Relaxed surfaces of Zr24GeO47 (P1)

Miller indices refer to the conventional cell with roughly a = 10.4 Å, b = 5.3 Å, c = 16.0 Å, alpha = 90.1°, beta = 99.4°, gamma = 89.5°. A slab's termination, or an adsorbate's site, needn't be the most stable one. Unless it was free, the lattice is the bulk crystal's, which may come from another functional.

A (10-1) slab (2 Ge, 94 O and 48 Zr atoms), relaxed in r2SCAN with the first 72 atoms held:
144
Lattice="5.2528 0 0 -0.0802 17.4899 0 0 0 33.08" pbc="T T F"
O 3.638 16.523 12.028
Zr 2.303 0.647 12.13
O 3.86 7.835 12.23
Zr 0.091 9.386 12.228
O 3.362 12.569 12.342
O 1.658 2.689 12.412
O 4.29 3.816 12.364
O 0.744 11.458 12.408
Zr 4.921 5.861 12.532
O 1.162 7.429 12.537
Zr 2.708 14.593 12.492
O 1.146 16.138 12.452
O 3.86 1.21 13.697
Zr 0.12 2.789 13.78
O 3.768 9.988 13.773
Zr 2.281 11.541 13.777
O 4.346 14.727 13.829
Zr 4.853 16.845 13.752
O 3.382 5.954 13.907
O 1.175 0.838 13.955
O 0.772 4.835 13.98
O 1.666 13.659 14.013
Zr 2.727 8.002 14.07
O 1.225 9.573 14.076
O 3.81 3.354 15.303
Zr 2.304 4.917 15.345
O 3.863 12.142 15.298
Zr 0.069 13.673 15.311
O 2.987 16.661 15.256
O 4.28 8.102 15.437
O 1.65 6.988 15.52
Zr 2.741 1.347 15.578
O 1.258 2.91 15.636
Zr 4.919 10.146 15.615
O 1.149 11.724 15.62
Ge 0.022 16.694 16.221
O 3.871 5.524 16.874
Zr 0.116 7.082 16.885
O 3.833 14.273 16.859
O 3.377 10.257 16.978
Zr 2.372 15.808 17.047
O 1.689 0.353 17.055
O 4.102 1.603 17.133
O 0.755 9.144 17.063
O 1.288 13.906 17.139
Zr 4.902 3.553 17.189
O 1.177 5.115 17.192
Zr 2.74 12.311 17.156
O 3.784 7.682 18.42
Zr 2.296 9.238 18.437
Zr 0.045 0.514 18.5
O 4.279 12.425 18.501
O 0.818 2.539 18.575
O 3.445 3.734 18.647
O 1.645 11.301 18.588
O 3.704 16.447 18.611
Zr 2.742 5.729 18.741
Zr 4.919 14.536 18.735
O 1.226 7.284 18.752
O 1.123 16.028 18.952
Zr 0.092 11.392 19.921
O 3.797 1.155 20.05
Zr 2.283 2.688 20.022
O 3.876 9.824 19.957
O 0.706 13.451 20.149
O 3.376 14.575 20.129
O 1.603 4.733 20.172
O 4.239 5.876 20.173
Zr 4.915 7.892 20.292
O 1.183 9.441 20.296
O 1.241 0.753 20.368
Zr 2.637 16.69 20.385
O 1.229 4.343 7.33
O 1.185 13.05 7.309
O 3.23 15.054 7.501
O 3.737 1.289 7.564
O 4.407 6.305 7.559
O 3.936 9.983 7.611
O 1.224 0.977 7.924
Zr 2.251 2.753 7.886
O 1.208 9.695 7.933
Zr 0.167 11.455 7.876
Zr 2.691 16.901 7.972
Zr 4.922 8.14 8.06
Zr 0.131 5.107 8.84
Zr 2.287 13.843 8.795
O 3.824 3.557 9.015
O 3.829 12.256 8.997
O 1.359 15.764 9.044
O 1.018 7.02 9.126
Zr 4.927 1.491 9.328
Zr 2.735 10.211 9.372
O 4.053 16.983 9.359
O 3.563 8.234 9.464
O 1.157 3.055 9.572
O 1.237 11.772 9.567
O 3.838 14.366 10.578
Zr 0.061 15.869 10.624
O 0.804 0.455 10.748
O 3.409 1.712 10.746
O 3.813 5.668 10.666
Zr 2.299 7.162 10.746
O 1.558 9.205 10.786
O 4.232 10.446 10.808
O 1.163 14.011 10.902
Zr 2.754 3.745 11.012
O 1.244 5.274 10.965
Zr 4.896 12.469 10.977
O 3.743 11.978 21.442
Zr 2.254 13.578 21.469
Zr 0.105 4.816 21.581
O 3.873 3.264 21.651
O 3.416 8.092 21.723
O 1.545 15.572 21.708
O 0.767 6.888 21.751
Zr 2.723 10.097 21.809
O 1.184 11.616 21.826
O 4.126 16.825 21.823
Zr 4.949 1.371 21.861
O 1.197 2.882 21.91
O 3.756 5.55 22.966
O 3.799 14.127 22.968
O 0.985 0.244 23.122
Zr 2.261 7.103 23.183
O 1.561 9.152 23.242
Zr 0.062 15.759 23.209
O 4.151 10.276 23.329
Zr 4.932 12.268 23.323
O 1.188 13.773 23.38
O 3.693 1.475 23.486
O 1.151 4.996 23.527
Zr 2.717 3.371 23.751
Zr 2.366 0.274 24.508
O 3.798 7.621 24.616
Zr 0.04 9.149 24.563
Zr 4.823 5.828 24.654
Zr 2.715 14.32 24.734
O 3.779 16.129 24.655
O 1.053 7.278 24.919
O 1.297 15.902 24.912
O 1.802 2.117 25.007
O 3.812 4.205 25.198
O 4.069 12.82 25.174
Ge 0.484 11.703 25.912

A (10-2) slab (2 Ge, 94 O and 48 Zr atoms), relaxed in r2SCAN with the first 56 atoms held:
144
Lattice="5.2528 0 0 -0.0977 23.9361 0 0 0 28.644" pbc="T T F"
O 1.603 0.389 11.838
Zr 2.296 5.214 12.002
Zr 2.74 8.544 12.025
O 2.987 13.29 11.977
Zr 0.039 17.197 12.033
Zr 4.841 20.512 12.086
O 4.239 1.441 12.286
O 3.833 10.465 12.519
O 1.288 10.018 12.632
O 3.78 22.447 12.579
O 1.082 21.953 12.703
O 1.645 7.054 12.948
Ge 0.022 12.943 12.878
O 0.692 19.002 13.018
Zr 2.66 15.167 13.124
Zr 4.915 3.25 13.184
Zr 0.011 23.876 13.184
O 4.279 8.122 13.308
Zr 2.372 11.804 13.292
O 3.302 20.06 13.388
O 3.876 5.159 13.631
O 3.73 17.121 13.656
O 1.183 4.675 13.793
O 1.178 16.582 13.788
O 1.609 13.674 14.095
O 0.761 1.776 14.16
Zr 0.092 6.617 14.21
Zr 4.919 9.974 14.348
Zr 2.224 18.544 14.305
Zr 2.647 21.882 14.338
O 3.379 2.825 14.534
O 4.022 14.794 14.655
O 3.687 23.825 14.841
O 3.704 11.781 14.981
O 1.145 23.325 14.958
O 1.123 11.262 15.131
O 0.706 8.423 15.225
O 1.57 20.382 15.276
Zr 2.298 1.317 15.452
Zr 2.726 4.629 15.463
Zr -0.035 13.258 15.488
Zr 4.822 16.567 15.47
O 3.376 9.465 15.647
O 4.2 21.439 15.636
O 3.656 6.586 15.791
O 3.79 18.504 15.95
O 1.164 6.066 16.03
O 1.097 18.004 16.083
O 0.737 15.092 16.349
O 1.684 3.174 16.497
Zr 2.241 8.032 16.516
Zr 0.036 19.934 16.57
Zr 4.839 23.25 16.599
O 4.364 4.229 16.745
Zr 2.637 11.311 16.709
O 3.365 16.164 16.882
O 2.678 10.848 7.643
O 4.689 22.8 7.582
O 1.059 16.31 7.928
O 1.258 4.264 7.98
O 1.038 7.559 8.108
O 1.294 19.617 8.107
O 3.535 7.686 8.169
O 4.019 19.678 8.184
Zr 2.24 5.868 8.402
Zr 0.094 17.932 8.382
Zr 2.297 9.205 8.704
Zr 0.009 21.22 8.668
Zr 4.971 0.447 8.838
O 4.081 5.292 8.943
Zr 2.676 12.415 8.927
O 3.616 14.345 8.966
O 3.522 17.321 8.955
O 3.936 2.314 9.129
O 1.202 13.812 9.296
O 1.177 1.807 9.367
Zr 2.238 15.765 9.47
Zr 0.112 3.697 9.573
Zr 4.864 7.248 9.647
Zr 2.711 19.277 9.692
O 0.776 22.935 9.675
O 4.392 12.028 9.946
O 1.747 11.002 9.996
O 3.489 -0.002 10.078
O 1.152 5.71 10.192
O 3.827 9.155 10.216
O 1.16 17.773 10.155
O 3.776 21.146 10.265
O 1.098 8.607 10.446
O 1.207 20.588 10.51
Zr 4.91 14.08 10.588
Zr 2.719 1.893 10.833
Zr 0.059 10.51 10.975
Zr 2.231 22.495 11.006
O 3.468 6.741 11.117
O 4.097 18.731 11.179
O 1.159 15.512 11.315
O 3.821 15.801 11.341
O 3.755 3.797 11.374
O 1.185 3.414 11.456
O 1.121 0.735 17.154
O 3.815 1.156 17.164
O 3.758 13.158 17.217
O 1.191 12.758 17.282
O 0.798 21.751 17.447
O 1.485 9.792 17.478
Zr 4.814 6.075 17.614
Zr 0.097 2.636 17.706
Zr 2.638 17.978 17.671
Zr 2.216 14.648 17.832
O 3.814 7.949 18.096
O 3.68 19.916 18.125
O 2.821 5.618 18.332
O 1.035 7.472 18.328
O 1.104 19.355 18.393
O 3.744 22.788 18.417
O 3.787 10.857 18.471
O 1.406 16.566 18.545
Zr 2.196 21.247 18.933
Zr 0.061 9.312 18.954
Zr 2.809 0.855 19.052
Zr 4.833 12.865 19.094
O 4.017 17.59 19.08
O 1.524 2.354 19.214
O 4.04 2.788 19.308
O 3.768 14.774 19.307
O 1.011 14.26 19.541
O 0.89 11.29 19.644
O 1.397 23.257 19.6
Zr 2.523 4.252 19.723
Zr 2.58 7.394 19.829
Zr -0.021 16.121 19.836
Zr 4.896 19.31 19.984
Ge 5.183 4.492 20.214
Zr 4.833 22.638 20.212
Zr 2.697 10.694 20.266
O 1.377 8.922 20.44
O 0.894 20.885 20.438
O 3.882 9.014 20.468
O 3.627 20.963 20.499
O 3.941 0.304 20.642
O 3.71 12.296 20.685
O 2.173 5.871 20.93
O 0.248 17.747 21.056

A (100) slab (2 Ge, 94 O and 48 Zr atoms), relaxed in r2SCAN with the first 84 atoms held:
144
Lattice="5.2528 0 0 -0.0627 15.9772 0 0 0 34.8699" pbc="T T F"
O 4.28 9.736 11.943
O 3.377 12.385 11.93
O 4.279 15.034 11.895
O 3.439 1.754 11.955
O 4.29 4.462 11.963
O 3.382 7.099 11.962
O 0.769 0.854 12.629
O 1.645 14.174 12.623
O 1.658 3.577 12.663
O 0.772 6.235 12.676
O 1.65 8.882 12.663
O 0.755 11.532 12.651
Zr 2.303 1.757 13.63
Zr 0.12 4.459 13.712
Zr 2.304 7.101 13.734
Zr 0.116 9.757 13.715
Zr 2.296 12.414 13.709
Zr 0.092 15.029 13.65
O 3.718 0.389 14.493
O 3.86 3.13 14.57
O 3.81 5.809 14.617
O 3.871 8.488 14.618
O 3.784 11.143 14.607
O 3.876 13.779 14.598
O 1.175 2.98 14.997
O 1.226 0.325 15.062
O 1.258 5.644 15.146
O 1.177 8.343 15.115
O 1.226 11.015 15.109
O 1.183 13.667 15.097
Zr 4.933 1.659 15.702
Zr 2.741 4.344 16.014
Zr 4.902 7.075 16.028
Zr 2.742 9.748 16.011
Zr 4.915 12.41 16.001
Zr 2.726 15.074 15.999
O 3.067 2.392 17.028
O 4.364 15.965 17.004
O 4.102 5.461 17.125
O 3.445 8.076 17.104
O 4.239 10.706 17.086
O 3.379 13.345 17.063
O 0.818 7.066 17.745
Ge 0.102 2.984 17.791
O 1.689 4.404 17.794
O 1.603 9.779 17.755
O 0.761 12.483 17.767
O 1.684 15.207 17.779
Zr 0.149 0.002 18.823
Zr 2.283 8.034 18.831
Zr 0.109 10.699 18.836
Zr 2.298 13.352 18.828
Zr 0.045 5.38 18.871
Zr 2.453 2.749 18.98
O 3.913 1.395 19.726
O 3.878 9.443 19.746
O 3.785 12.091 19.735
O 3.88 14.731 19.709
O 3.797 6.807 19.751
O 3.784 4.183 19.872
O 1.368 1.261 20.168
O 1.241 6.668 20.244
O 1.18 9.294 20.232
O 1.243 11.933 20.224
O 1.167 14.58 20.215
O 1.203 4.043 20.394
Zr 4.999 2.707 21.093
Zr 4.939 8.02 21.147
Zr 2.745 10.656 21.139
Zr 4.936 13.299 21.136
Zr 2.757 15.956 21.116
Zr 2.717 5.419 21.169
O 4.359 0.859 22.14
O 3.456 3.556 22.2
O 4.307 6.264 22.208
O 3.399 8.901 22.207
O 4.298 11.538 22.188
O 3.395 14.187 22.175
O 1.725 -0.001 22.868
O 0.787 2.656 22.874
O 1.675 5.378 22.908
O 0.79 8.037 22.921
O 1.667 10.684 22.908
O 0.773 13.334 22.896
Ge 0.004 0.832 7.348
O 1.505 2.205 7.38
O 1.066 4.894 7.587
O 1.345 7.686 7.597
O 0.945 10.463 7.611
O 1.483 13.257 7.654
Zr 0.214 3.41 8.602
Zr 2.113 6.162 8.664
Zr 0.248 8.877 8.675
Zr 2.128 11.572 8.666
Zr 0.188 14.206 8.729
Zr 2.29 0.968 8.78
O 3.792 4.973 9.413
O 3.868 7.629 9.441
O 3.752 10.293 9.429
O 3.884 12.935 9.418
O 3.736 15.557 9.466
O 3.781 2.375 9.588
O 1.225 2.239 10.112
O 1.197 4.838 10.104
O 1.172 7.479 10.109
O 1.225 10.128 10.101
O 1.145 12.774 10.11
O 1.262 15.421 10.059
Zr 4.939 0.875 10.821
Zr 2.759 3.617 10.935
Zr 4.893 6.201 10.898
Zr 2.762 8.842 10.904
Zr 4.878 11.483 10.907
Zr 2.764 14.15 10.895
Zr 0.209 0.897 23.908
Zr 2.306 3.567 23.91
Zr 2.269 14.22 23.944
Zr 0.175 6.252 23.96
Zr 2.278 8.91 23.972
Zr 0.169 11.562 23.959
O 3.848 2.296 24.703
O 3.894 4.968 24.72
O 3.82 7.634 24.742
O 3.883 10.298 24.74
O 3.815 12.956 24.724
O 3.861 15.616 24.704
O 1.314 2.128 25.361
O 1.184 4.793 25.391
O 1.283 7.463 25.415
O 1.164 10.129 25.407
O 1.281 12.788 25.39
O 1.146 15.446 25.368
Zr 2.944 0.855 26.137
Zr 4.816 3.509 26.141
Zr 2.915 6.16 26.168
Zr 4.787 8.835 26.187
Zr 2.91 11.506 26.176
Zr 4.777 14.174 26.159
O 4.201 1.923 27.185
O 3.563 4.582 27.197
O 4.158 7.255 27.22
O 3.528 9.923 27.219
O 4.174 12.586 27.206
O 3.499 15.24 27.18
